Relaxed structures from a DFT study of interstitial H in amorphous In2O3

They can include metastable forms and reference structures, such as a clean host or a free molecule. Learned potentials proposed many of the starting structures, and made any amorphous part.

A periodic cell (HIn72O108, charge -1), relaxed in r2SCAN:
181
Lattice="13.5484 0 0 0 13.5484 0 0 0 13.5484" pbc="T T T"
O 5.24 4.687 0.05
In 0.536 2.567 0.188
In 9.657 6.361 0.206
In 3.918 11.264 0.3
O 11.035 10.897 0.503
In 11.327 3.699 0.784
In 12.922 6.678 0.755
O 0.834 11.37 0.77
O 1.139 0.732 0.951
O 2.817 9.515 0.987
O 9.796 8.312 1.053
O 12.847 8.761 1.078
In 6.833 5.408 1.258
O 3.181 6.3 1.284
In 4.392 8.09 1.266
O 5.772 11.115 1.333
In 12.519 12.179 1.261
In 9.23 10.436 1.383
O 4.457 2.242 1.52
In 9.357 0.766 1.611
O 11.238 5.686 1.619
In 3.072 0.571 1.709
In 3.763 4.325 1.73
O 8.286 12.526 1.66
O 6.287 7.344 1.834
O 13.055 3.069 2.007
O 8.679 5.269 2.14
O 10.325 2.587 2.216
O 0.706 6.09 2.211
O 3.231 12.06 2.214
O 11.299 13.539 2.314
O 7.774 1.971 2.515
In 1.798 10.602 2.696
O 5.629 4.454 2.801
O 2.247 3.686 3.027
In 6.715 12.04 3.032
In 12.403 9.202 3.091
O 8.042 10.216 3.098
O 13.273 11.234 3.097
In 5.875 2.177 3.249
O 3.731 8.409 3.238
O 5.421 0.114 3.318
In 10.169 6.39 3.348
In 7.222 8.341 3.317
In 11.96 1.758 3.394
In 0.31 4.473 3.418
In 2.179 7.02 3.38
In 8.883 3.452 3.561
O 0.911 8.835 3.692
O 2.581 0.6 3.785
O 10.874 10.487 3.814
O 11.888 7.373 3.96
O 8.878 7.664 4.318
In 3.833 12.521 4.284
O 5.429 10.945 4.356
In 2.667 2.448 4.605
O 3.742 5.877 4.62
O 12.68 3.337 4.655
O 10.016 4.828 4.689
O 2.699 10.754 4.705
In 12.17 12.056 4.709
O 12.778 0.476 4.822
In 5.777 5.454 4.767
O 4.7 2.587 4.933
O 7.195 3.779 4.867
O 6.124 7.617 4.931
In 9.192 10.759 4.944
O 7.848 12.47 4.949
O 10.017 2.009 4.978
O 0.99 6.013 4.989
In 4.416 9.117 5.051
In 1.15 9.625 5.694
In 12.723 6.831 5.774
In 9.125 0.395 5.933
In 11.152 3.698 6.03
O 0.065 11.342 6.027
O 10.442 12.225 6.031
O 1.489 2.588 6.243
O 7.881 9.762 6.165
In 6.185 11.514 6.209
In 8.202 7.571 6.312
O 2.691 8.265 6.284
O 4.661 13.121 6.287
In 2.72 6.082 6.398
In 13.466 1.233 6.6
In 5.43 1.704 6.638
O 13.042 8.644 6.634
H 3.628 4.28 6.671
O 7.027 5.812 6.8
O 7.462 1.348 6.895
In 7.785 3.774 6.88
O 5.054 9.806 6.942
O 12.151 5.364 7.101
O 10.218 7.475 7.108
O 12.24 2.662 7.584
O 9.68 3.943 7.644
O 1.454 0.237 7.849
O 5.979 3.464 7.791
In 2.641 3.229 7.892
O 1.604 5.285 7.971
In 0.463 11.821 7.987
O 7.066 11.995 7.994
In 3.41 13.137 7.974
O 12.547 13.388 8.025
O 9.667 0.518 8.128
In 11.456 9.002 8.059
O 2.429 10.999 8.13
O 4.026 1.633 8.182
In 3.531 8.926 8.18
O 4.169 6.786 8.258
In 7.772 10.056 8.287
O 7.693 7.946 8.379
O 9.841 10.416 8.419
In 10.827 12.279 8.36
In 10.546 5.94 8.546
In 13.352 4.401 8.654
In 6.206 6.359 8.737
In 7.693 0.218 8.861
O 12.495 10.66 8.89
In 10.597 2.409 9.036
O 1.088 2.806 9.348
O 11.899 7.472 9.414
O 1.833 8.105 9.515
In 0.316 0.864 9.736
In 5.394 3.022 9.74
O 3.482 4.024 9.711
O 11.519 4.375 9.74
In 2.627 6.121 9.692
O 4.232 9.702 9.948
O 3.722 12.862 9.978
O 6.346 1.182 10.104
O 9.126 6.021 10.116
O 11.934 1.402 10.274
O 8.974 2.61 10.348
In 2.722 11.069 10.27
O 0.796 12.334 10.259
O 6.352 4.836 10.372
O 7.531 9.943 10.376
O 0.42 5.598 10.511
In 8.468 7.942 10.514
O 6.351 7.501 10.606
In 0.063 7.754 10.58
O 10.814 12.287 10.643
O 8.118 12.9 10.775
In 12.621 11.345 10.943
In 2.482 2.936 11.216
In 9.133 11.112 11.207
O 9.988 9.154 11.337
In 8.392 4.445 11.368
In 5.686 9.472 11.354
In 4.899 0.017 11.468
O 4.411 2.172 11.586
In 12.066 5.095 11.605
O 3.432 6.008 11.598
O 1.23 1.33 11.679
In 8.059 1.253 11.73
O 13.029 9.518 11.782
In 5.498 6.196 12.018
In 11.351 0.637 12.068
O 5.327 11.438 12.141
O 2.284 10.963 12.243
O 11.527 6.952 12.618
O 7.464 3.05 12.673
O 10.225 4.553 12.669
O 0.898 7.477 12.72
O 12.778 12.754 12.661
In 1.393 12.99 12.769
O 7.735 6.034 12.874
O 5.089 8.167 12.88
O 6.367 0.515 12.965
O 12.147 2.305 13.029
In 11.239 9.029 13.038
O 9.567 0.664 13.088
In 1.998 5.765 13.071
O 8.283 10.661 13.066
O 3.505 13.313 13.231
In 5.574 2.559 13.29
O 2.327 3.67 13.257
O 13.349 4.802 13.263
In 1.056 9.512 13.313
In 6.929 12.115 13.466

A periodic cell (HIn72O108, charge -1), relaxed in HSE06:
181
Lattice="13.5484 0 0 0 13.5484 0 0 0 13.5484" pbc="T T T"
O 5.254 4.701 0.057
In 0.539 2.602 0.203
In 9.666 6.356 0.207
In 3.908 11.268 0.303
O 11.01 10.864 0.532
In 11.318 3.7 0.8
In 12.932 6.676 0.77
O 0.803 11.368 0.77
O 1.17 0.775 0.921
O 9.762 8.313 1.001
O 2.813 9.527 0.985
O 12.835 8.748 1.095
In 6.836 5.434 1.27
O 3.154 6.277 1.255
In 4.362 8.066 1.26
In 9.176 10.407 1.329
O 5.76 11.145 1.339
In 12.482 12.151 1.264
O 4.463 2.252 1.492
In 9.354 0.766 1.599
O 11.232 5.692 1.618
In 3.078 0.572 1.691
In 3.78 4.341 1.745
O 8.275 12.535 1.654
O 6.27 7.356 1.853
O 13.044 3.068 2.012
O 8.675 5.263 2.149
O 10.314 2.585 2.217
O 3.202 12.066 2.2
O 11.299 0.015 2.269
O 0.678 6.09 2.261
O 7.777 1.965 2.55
In 1.767 10.621 2.686
O 5.632 4.456 2.799
O 2.264 3.684 3.035
In 6.731 12.022 3.042
In 12.395 9.191 3.108
O 8.07 10.192 3.086
O 13.249 11.236 3.097
In 5.86 2.138 3.206
O 3.707 8.364 3.234
O 5.43 0.086 3.293
In 7.225 8.331 3.337
In 11.941 1.749 3.401
In 0.322 4.446 3.428
In 10.169 6.36 3.362
In 2.146 7.019 3.403
In 8.874 3.445 3.58
O 0.897 8.845 3.693
O 2.625 0.611 3.761
O 10.921 10.445 3.939
O 11.864 7.369 3.981
O 8.843 7.589 4.333
In 3.841 12.508 4.259
O 5.434 10.931 4.353
In 2.699 2.441 4.604
O 3.737 5.864 4.649
O 12.676 3.324 4.651
O 10.046 4.795 4.679
In 5.771 5.476 4.746
O 2.693 10.748 4.67
O 12.761 0.465 4.826
In 12.189 12.034 4.755
O 4.733 2.545 4.907
O 7.214 3.865 4.894
O 6.094 7.617 4.913
O 7.846 12.448 4.949
O 10.008 1.999 4.983
O 0.986 6.014 5.008
In 4.397 9.108 5.032
In 9.196 10.774 4.959
In 1.152 9.617 5.683
In 12.72 6.825 5.779
In 9.121 0.392 5.939
In 11.159 3.689 6.038
O 0.1 11.335 6.043
O 10.435 12.249 6.031
O 1.507 2.547 6.224
O 7.904 9.744 6.167
In 6.16 11.492 6.215
In 8.233 7.575 6.343
O 2.68 8.266 6.291
O 4.645 13.095 6.277
In 2.709 6.086 6.406
In 13.464 1.227 6.596
In 5.445 1.698 6.63
O 13.043 8.636 6.62
H 3.619 4.252 6.66
O 7.448 1.293 6.886
In 7.786 3.842 6.895
O 7.038 5.857 6.856
O 5.014 9.802 6.916
O 12.158 5.362 7.109
O 10.224 7.471 7.149
O 12.237 2.654 7.582
O 9.683 3.944 7.642
O 6.007 3.432 7.785
O 1.446 0.228 7.853
In 2.635 3.214 7.881
O 1.614 5.273 7.976
In 0.47 11.814 8.004
O 7.07 11.976 7.977
In 3.401 13.144 7.961
O 12.552 13.375 8.015
O 9.659 0.519 8.138
O 4.021 1.626 8.137
In 11.486 9.003 8.059
In 3.52 8.937 8.187
O 2.433 11.007 8.159
O 4.176 6.802 8.272
In 7.825 10.074 8.286
O 7.704 7.98 8.401
O 9.88 10.424 8.38
In 10.83 12.296 8.377
In 10.571 5.948 8.575
In 13.359 4.403 8.665
In 7.676 0.207 8.841
In 6.207 6.411 8.759
O 12.513 10.653 8.894
In 10.597 2.411 9.04
O 1.078 2.797 9.328
O 11.92 7.487 9.422
O 1.83 8.073 9.507
In 0.304 0.855 9.725
In 5.405 3.041 9.73
O 3.477 3.994 9.705
In 2.642 6.112 9.681
O 11.539 4.382 9.754
O 4.21 9.69 9.969
O 3.761 12.861 9.955
O 6.353 1.201 10.084
O 9.142 6.041 10.135
O 11.921 1.376 10.268
In 2.743 11.098 10.285
O 0.784 12.33 10.25
O 8.999 2.64 10.363
O 6.348 4.859 10.36
O 7.531 9.961 10.368
O 0.418 5.598 10.524
In 8.478 7.962 10.512
O 6.374 7.516 10.633
In 0.079 7.75 10.587
O 10.816 12.254 10.639
O 8.139 12.926 10.748
In 12.625 11.342 10.941
In 2.478 2.898 11.194
In 9.119 11.13 11.209
In 8.4 4.46 11.373
O 9.964 9.171 11.362
In 5.685 9.48 11.353
In 4.896 0.029 11.463
O 1.241 1.294 11.635
O 4.414 2.171 11.572
In 12.078 5.094 11.626
O 3.447 6.016 11.578
In 8.068 1.265 11.704
O 13.025 9.522 11.79
In 5.502 6.208 12.023
In 11.377 0.673 12.089
O 5.311 11.436 12.149
O 2.26 10.983 12.243
O 7.447 3.049 12.633
O 11.537 6.948 12.631
O 10.239 4.559 12.681
O 0.911 7.489 12.725
O 12.761 12.76 12.671
In 1.379 13 12.78
O 6.367 0.527 12.936
O 7.745 6.019 12.893
O 5.095 8.169 12.89
O 12.171 2.36 13.008
In 2 5.761 13.025
In 11.241 9.017 13.036
O 8.245 10.711 13.046
O 9.581 0.714 13.077
O 2.302 3.668 13.194
O 3.502 13.307 13.225
In 5.569 2.584 13.26
O 13.37 4.833 13.276
In 1.051 9.52 13.313
In 6.892 12.143 13.481

A periodic cell (HIn72O108, charge +1), relaxed in r2SCAN:
181
Lattice="13.5484 0 0 0 13.5484 0 0 0 13.5484" pbc="T T T"
O 5.247 4.7 0.065
In 0.518 2.651 0.173
In 9.63 6.375 0.185
In 3.904 11.33 0.321
O 11.047 10.87 0.438
In 12.883 6.724 0.676
In 11.265 3.714 0.794
O 0.801 11.432 0.758
O 1.098 0.819 0.938
O 9.806 8.344 0.921
O 12.873 8.789 1.065
O 2.796 9.568 1.119
O 3.051 6.338 1.239
In 12.454 12.209 1.217
In 6.824 5.444 1.296
In 4.353 8.094 1.323
In 9.22 10.428 1.309
O 5.78 11.054 1.254
O 4.496 2.291 1.504
In 9.332 0.753 1.587
O 11.218 5.738 1.591
O 8.287 12.479 1.582
In 3.027 0.709 1.692
In 3.792 4.393 1.675
O 6.3 7.41 1.791
O 13.01 3.1 1.978
O 10.334 2.579 2.214
O 8.68 5.341 2.167
O 3.202 12.2 2.191
O 11.264 0.016 2.277
O 0.484 6.135 2.263
O 7.81 2.019 2.44
In 1.72 10.806 2.686
O 5.599 4.539 2.858
O 2.28 3.826 2.977
In 6.732 11.915 2.956
In 12.385 9.28 3.051
O 8.059 10.132 3.061
O 13.214 11.326 3.069
In 5.926 2.067 3.158
In 1.926 7.205 3.202
O 5.524 0.019 3.265
In 7.284 8.223 3.344
In 11.962 1.735 3.395
In 0.32 4.44 3.403
In 10.251 6.42 3.372
O 3.777 8.06 3.388
In 8.933 3.474 3.547
O 0.884 8.985 3.708
O 2.748 0.879 3.774
O 10.844 10.522 3.775
O 11.887 7.525 4.113
In 3.848 12.665 4.231
O 5.436 10.874 4.337
O 8.932 7.635 4.401
In 2.941 2.793 4.624
O 10.204 4.797 4.608
O 2.701 10.916 4.631
O 12.807 3.249 4.691
In 12.129 12.043 4.741
O 12.819 0.431 4.794
O 4.945 2.454 4.901
O 7.361 3.77 4.905
In 5.845 5.272 4.925
O 1.099 6.116 4.931
In 9.182 10.705 4.94
O 7.873 12.451 4.91
O 10.091 1.982 4.96
O 6.126 7.482 4.952
In 4.603 9.056 5.067
O 3.888 4.848 5.471
In 1.356 9.724 5.688
In 12.813 6.874 5.817
In 9.161 0.384 5.913
In 11.228 3.678 6.015
O 13.454 11.115 6.048
In 6.223 11.6 6.122
O 10.414 12.178 6.071
O 1.655 2.614 6.2
O 2.906 8.328 6.207
O 7.892 9.749 6.199
O 4.655 13.112 6.235
In 2.715 6.217 6.379
In 8.234 7.581 6.403
In 0.016 1.273 6.505
In 5.488 1.631 6.661
O 7.519 1.348 6.9
In 7.835 3.701 6.94
O 7.131 5.763 6.855
O 0.148 8.389 6.917
O 5.217 9.809 7.048
O 12.183 5.404 7.091
O 10.171 7.619 7.372
O 12.334 2.667 7.559
O 9.755 3.93 7.627
O 1.448 0.201 7.775
O 5.959 3.463 7.761
O 1.713 5.129 7.849
H 0.608 8.125 7.757
In 2.621 3.105 7.936
In 3.395 13.082 7.913
O 12.546 13.375 7.948
O 2.377 10.942 8.045
In 0.361 11.749 7.955
O 6.873 12.056 8.008
O 9.671 0.541 8.123
O 4.04 1.584 8.151
O 4.146 6.765 8.208
In 3.584 8.928 8.182
In 7.354 10.042 8.303
O 7.548 7.95 8.402
In 10.794 12.306 8.366
In 13.385 4.381 8.632
In 10.569 5.913 8.574
In 6.165 6.271 8.717
O 9.459 10.638 8.713
In 10.904 9.055 8.837
In 7.704 0.194 8.861
O 12.272 10.659 8.901
In 10.617 2.399 9.011
O 1.692 7.974 9.225
O 1.082 2.773 9.362
O 11.963 7.395 9.471
In 2.618 6.052 9.621
In 0.31 0.815 9.66
In 5.413 3.006 9.729
O 3.497 3.976 9.655
O 11.55 4.357 9.73
O 3.705 12.844 9.926
O 4.038 9.618 10.038
O 6.346 1.18 10.079
O 9.087 6.026 10.101
O 0.742 12.243 10.131
O 11.954 1.388 10.219
O 8.993 2.613 10.336
In 2.642 11.109 10.254
O 6.347 4.81 10.368
O 7.35 9.883 10.425
O 0.495 5.543 10.466
In 8.271 7.891 10.518
O 6.185 7.462 10.583
In 0.103 7.712 10.621
O 10.779 12.357 10.675
O 8.047 12.893 10.789
O 10.023 9.098 11.031
In 9.069 11.09 11
In 12.568 11.407 10.978
In 2.477 2.883 11.194
In 4.888 0.012 11.431
In 8.383 4.443 11.355
In 5.538 9.435 11.417
O 3.411 5.974 11.524
O 1.241 1.248 11.592
O 4.415 2.167 11.562
In 12.084 4.995 11.615
In 8.06 1.257 11.718
O 13.016 9.553 11.75
In 11.364 0.73 12.043
In 5.452 6.164 12.028
O 5.267 11.445 12.119
O 2.271 10.998 12.261
O 11.541 6.957 12.546
O 12.776 12.834 12.65
O 7.455 3.055 12.651
O 10.209 4.579 12.672
O 0.942 7.545 12.657
In 1.394 13.037 12.808
O 6.368 0.493 12.94
O 12.169 2.52 12.864
O 7.709 6.058 12.854
O 4.975 8.116 12.913
In 11.206 9.037 12.911
O 8.348 10.636 12.946
In 1.973 5.758 12.979
O 9.602 0.775 13.078
O 2.339 3.65 13.207
O 13.444 4.893 13.233
O 3.496 13.374 13.226
In 5.58 2.544 13.263
In 1.054 9.557 13.332
In 6.948 12.062 13.358

A periodic cell (HIn72O108, charge +1), relaxed in HSE06:
181
Lattice="13.5484 0 0 0 13.5484 0 0 0 13.5484" pbc="T T T"
O 5.25 4.712 0.072
In 0.508 2.685 0.193
In 9.629 6.367 0.196
In 3.89 11.333 0.319
O 11.024 10.838 0.469
In 12.883 6.72 0.698
In 11.258 3.713 0.799
O 9.755 8.351 0.845
O 0.774 11.43 0.759
O 1.132 0.86 0.9
O 12.867 8.773 1.092
O 2.79 9.578 1.106
O 3.049 6.327 1.219
In 9.165 10.41 1.25
In 12.423 12.182 1.221
In 6.825 5.48 1.305
In 4.34 8.091 1.32
O 5.766 11.076 1.259
O 4.515 2.298 1.488
In 9.333 0.746 1.572
O 11.209 5.742 1.597
O 8.274 12.477 1.585
In 3.035 0.713 1.665
In 3.827 4.421 1.707
O 6.295 7.438 1.809
O 13.002 3.106 1.988
O 11.265 0.034 2.243
O 10.321 2.58 2.209
O 8.676 5.341 2.175
O 3.176 12.21 2.171
O 0.487 6.125 2.283
O 7.816 1.985 2.483
In 1.696 10.821 2.673
O 5.61 4.585 2.857
O 2.308 3.833 2.988
In 6.745 11.871 2.969
In 5.916 1.986 3.128
In 12.386 9.265 3.079
O 8.097 10.108 3.053
O 13.192 11.322 3.07
In 1.912 7.21 3.214
O 5.533 13.512 3.27
In 11.935 1.733 3.407
In 0.34 4.417 3.4
In 10.261 6.379 3.399
O 3.754 8.062 3.378
In 7.31 8.209 3.359
In 8.923 3.456 3.559
O 2.799 0.895 3.74
O 0.881 8.989 3.713
O 10.901 10.468 3.919
O 11.896 7.491 4.126
In 3.838 12.657 4.21
O 5.439 10.834 4.341
O 8.92 7.564 4.421
In 2.97 2.786 4.622
O 10.218 4.753 4.602
O 2.661 10.954 4.601
O 12.801 3.253 4.682
O 12.8 0.429 4.805
In 12.153 12.024 4.785
O 4.977 2.448 4.868
O 7.388 3.821 4.933
In 5.855 5.274 4.917
O 1.13 6.115 4.94
O 6.121 7.464 4.929
O 7.867 12.422 4.921
O 10.092 1.966 4.961
In 9.191 10.719 4.968
In 4.627 9.015 5.067
O 3.914 4.853 5.487
In 1.377 9.726 5.675
In 12.852 6.854 5.812
In 9.162 0.381 5.921
In 11.235 3.673 6.025
O 13.495 11.117 6.067
In 6.19 11.594 6.119
O 10.413 12.2 6.085
O 1.674 2.59 6.18
O 2.92 8.328 6.206
O 7.923 9.716 6.201
O 4.637 13.103 6.222
In 2.737 6.213 6.39
In 8.258 7.572 6.431
In 0.014 1.273 6.504
In 5.496 1.639 6.641
O 7.512 1.321 6.881
O 7.132 5.784 6.896
O 0.175 8.376 6.893
In 7.841 3.734 6.956
O 5.211 9.799 7.033
O 12.19 5.413 7.098
O 10.156 7.62 7.437
O 12.335 2.667 7.557
O 9.761 3.929 7.631
H 0.621 8.127 7.738
O 1.436 0.204 7.772
O 5.986 3.43 7.762
O 1.724 5.119 7.845
In 2.596 3.088 7.935
In 3.381 13.097 7.899
In 0.364 11.743 7.97
O 6.891 12.046 7.977
O 12.549 13.368 7.961
O 9.663 0.55 8.13
O 4.027 1.588 8.093
O 2.385 10.955 8.059
O 4.146 6.777 8.223
In 3.586 8.944 8.184
In 7.388 10.055 8.291
O 7.535 7.969 8.413
In 10.792 12.324 8.388
In 13.386 4.388 8.64
In 10.583 5.923 8.604
In 6.16 6.304 8.735
O 9.471 10.646 8.716
In 7.683 0.198 8.834
In 10.909 9.066 8.865
O 12.269 10.661 8.901
In 10.611 2.406 9.024
O 1.693 7.959 9.216
O 1.06 2.768 9.35
O 11.963 7.414 9.509
In 0.283 0.807 9.646
In 2.618 6.044 9.615
In 5.413 3.02 9.722
O 3.481 3.946 9.651
O 11.564 4.373 9.742
O 3.743 12.837 9.898
O 4.02 9.615 10.048
O 6.339 1.194 10.055
O 9.094 6.043 10.127
O 0.734 12.227 10.114
O 11.934 1.381 10.229
O 8.999 2.644 10.344
In 2.657 11.134 10.26
O 6.332 4.827 10.357
O 7.34 9.896 10.41
O 0.495 5.556 10.459
In 8.275 7.911 10.501
O 6.207 7.469 10.61
In 0.127 7.722 10.615
O 10.786 12.333 10.68
O 8.074 12.927 10.741
O 10.003 9.113 11.034
In 9.051 11.11 10.985
In 12.575 11.405 10.976
In 2.463 2.844 11.175
In 4.879 0.021 11.424
In 8.379 4.456 11.364
In 5.534 9.441 11.409
O 1.267 1.187 11.526
O 3.413 5.992 11.511
O 4.41 2.166 11.553
In 12.076 5.049 11.618
In 8.06 1.265 11.691
O 13.003 9.557 11.76
In 5.445 6.177 12.035
In 11.372 0.735 12.061
O 5.249 11.442 12.126
O 2.242 11.014 12.255
O 7.436 3.049 12.615
O 11.541 6.962 12.572
O 10.222 4.587 12.68
O 0.946 7.554 12.653
O 12.762 12.827 12.657
In 1.38 13.043 12.813
O 6.363 0.501 12.909
O 12.175 2.503 12.901
O 7.71 6.033 12.882
O 4.988 8.126 12.92
In 11.199 9.03 12.904
O 8.313 10.696 12.918
In 1.975 5.762 12.957
O 9.595 0.793 13.066
O 2.293 3.654 13.139
In 5.571 2.568 13.235
O 13.432 4.916 13.229
O 3.492 13.366 13.218
In 1.043 9.562 13.333
In 6.91 12.088 13.376

A periodic cell (HIn72O108, charge +1), relaxed in r2SCAN:
181
Lattice="13.5484 0 0 0 13.5484 0 0 0 13.5484" pbc="T T T"
O 5.26 4.759 0.101
In 9.652 6.369 0.08
In 0.534 2.706 0.173
In 3.865 11.313 0.332
O 10.875 10.88 0.422
In 12.878 6.672 0.618
O 0.744 11.428 0.703
In 11.174 3.672 0.808
O 1.092 0.857 0.94
O 9.821 8.275 0.989
O 12.833 8.768 1.017
O 2.76 9.548 1.134
O 3.064 6.362 1.218
In 12.368 12.16 1.185
In 4.347 8.103 1.32
In 9.062 10.281 1.274
O 5.708 11.082 1.326
In 6.811 5.489 1.376
O 4.472 2.299 1.511
O 11.184 5.693 1.49
In 9.322 0.706 1.646
O 8.261 12.443 1.599
In 3.008 0.695 1.716
In 3.764 4.408 1.687
O 6.285 7.461 1.851
O 12.969 3.106 1.963
O 8.672 5.162 2.142
O 0.507 6.045 2.147
O 10.312 2.526 2.247
O 3.125 12.178 2.211
O 11.247 13.518 2.322
O 7.805 1.932 2.56
In 1.656 10.777 2.669
O 5.548 4.556 2.903
O 2.258 3.833 3.008
In 12.279 9.243 2.993
O 13.154 11.294 3.019
In 6.713 11.931 3.031
In 1.837 7.196 3.12
O 8.023 10.126 3.099
O 5.443 0.006 3.236
In 5.883 2.05 3.16
In 10.104 6.375 3.236
In 11.978 1.721 3.387
In 0.272 4.443 3.411
O 3.675 8.032 3.378
In 7.058 8.33 3.522
In 8.919 3.437 3.616
O 0.785 8.963 3.6
O 2.731 0.837 3.812
O 11.774 7.427 3.867
O 10.859 10.469 3.894
O 8.73 7.467 4.327
In 3.811 12.591 4.253
O 5.406 10.849 4.353
In 2.917 2.764 4.634
O 10.273 4.8 4.571
O 2.67 10.759 4.644
O 12.823 3.201 4.703
In 12.137 12.062 4.71
O 12.844 0.441 4.787
O 4.933 2.456 4.919
O 0.892 6.14 4.853
O 7.818 12.442 4.946
O 10.065 1.991 4.997
O 7.344 3.841 4.956
In 5.761 5.295 4.979
O 5.883 7.489 5.019
In 9.165 10.758 4.962
In 4.313 9.117 5.059
O 3.807 4.814 5.567
In 1.086 9.611 5.619
In 12.422 6.867 5.73
In 9.128 0.391 5.942
In 11.236 3.653 6.016
O 0.065 11.339 6.001
O 10.428 12.25 6.018
O 7.85 9.666 6.112
O 1.662 2.63 6.241
In 2.482 6.185 6.248
In 6.163 11.467 6.205
O 2.633 8.28 6.274
O 4.685 13.077 6.263
In 8.333 7.485 6.364
In 0.038 1.275 6.505
O 13.063 8.601 6.595
In 5.516 1.63 6.667
O 7.114 5.81 6.915
O 7.534 1.358 6.96
In 7.828 3.752 6.982
O 10.389 7.395 7
O 4.969 9.831 6.981
O 12.243 5.329 7.086
O 12.341 2.636 7.572
O 9.764 3.936 7.631
O 1.514 0.213 7.808
O 5.955 3.459 7.767
In 2.697 3.16 7.932
O 1.763 5.164 7.882
O 7.145 11.996 7.94
In 11.553 9.019 8.039
In 0.503 11.827 7.95
In 3.459 13.113 7.957
O 12.612 13.402 7.992
O 9.704 0.501 8.147
O 4.073 1.601 8.173
In 3.484 8.931 8.19
In 7.879 10.071 8.231
O 9.941 10.388 8.233
O 2.46 10.958 8.229
In 10.884 12.284 8.327
O 4.24 6.897 8.352
O 7.836 7.965 8.394
In 13.432 4.377 8.618
In 10.64 5.913 8.564
In 6.255 6.453 8.782
In 7.744 0.19 8.908
O 12.566 10.681 8.888
In 10.625 2.39 8.997
O 1.136 2.78 9.352
O 11.938 7.485 9.386
O 1.884 8.095 9.539
In 2.688 6.085 9.639
In 0.312 0.862 9.692
In 5.463 3.058 9.75
O 3.533 4.011 9.688
O 11.597 4.335 9.72
O 3.876 12.772 9.928
O 6.372 1.195 10.097
O 9.179 6.025 10.093
O 11.935 1.375 10.237
O 9 2.611 10.327
O 4.14 9.486 10.253
O 7.587 10.015 10.3
In 2.691 11.151 10.335
O 0.825 12.371 10.324
O 6.381 4.9 10.363
O 0.534 5.571 10.424
In 8.562 7.969 10.475
In 0.071 7.708 10.598
O 10.784 12.263 10.582
O 6.459 7.595 10.678
H 3.645 8.765 10.689
In 12.606 11.386 10.937
O 8.093 12.918 10.867
In 2.492 2.918 11.205
In 8.389 4.462 11.323
O 10.007 9.206 11.321
In 9.127 11.148 11.267
In 4.908 0.06 11.473
O 3.518 6.09 11.545
O 4.429 2.193 11.56
In 12.109 4.862 11.631
In 5.949 9.562 11.573
O 1.194 1.356 11.664
In 8.065 1.293 11.751
O 13.044 9.558 11.758
In 11.365 0.79 12.076
In 5.566 6.267 12.059
O 5.297 11.496 12.144
O 2.333 10.928 12.297
O 11.553 6.918 12.482
O 7.43 3.092 12.61
O 10.184 4.537 12.628
O 0.926 7.523 12.662
O 12.698 12.839 12.66
O 12.162 2.6 12.835
In 1.336 13.065 12.801
In 2.033 5.785 12.949
O 7.701 6.047 12.906
O 5.045 8.234 12.914
O 6.356 0.572 12.994
In 11.273 9.02 12.977
O 8.022 10.526 12.986
O 9.607 0.783 13.123
O 2.408 3.683 13.23
O 13.531 4.87 13.168
O 3.455 13.358 13.221
In 5.559 2.63 13.274
In 1.056 9.531 13.317
In 6.863 12.165 13.493
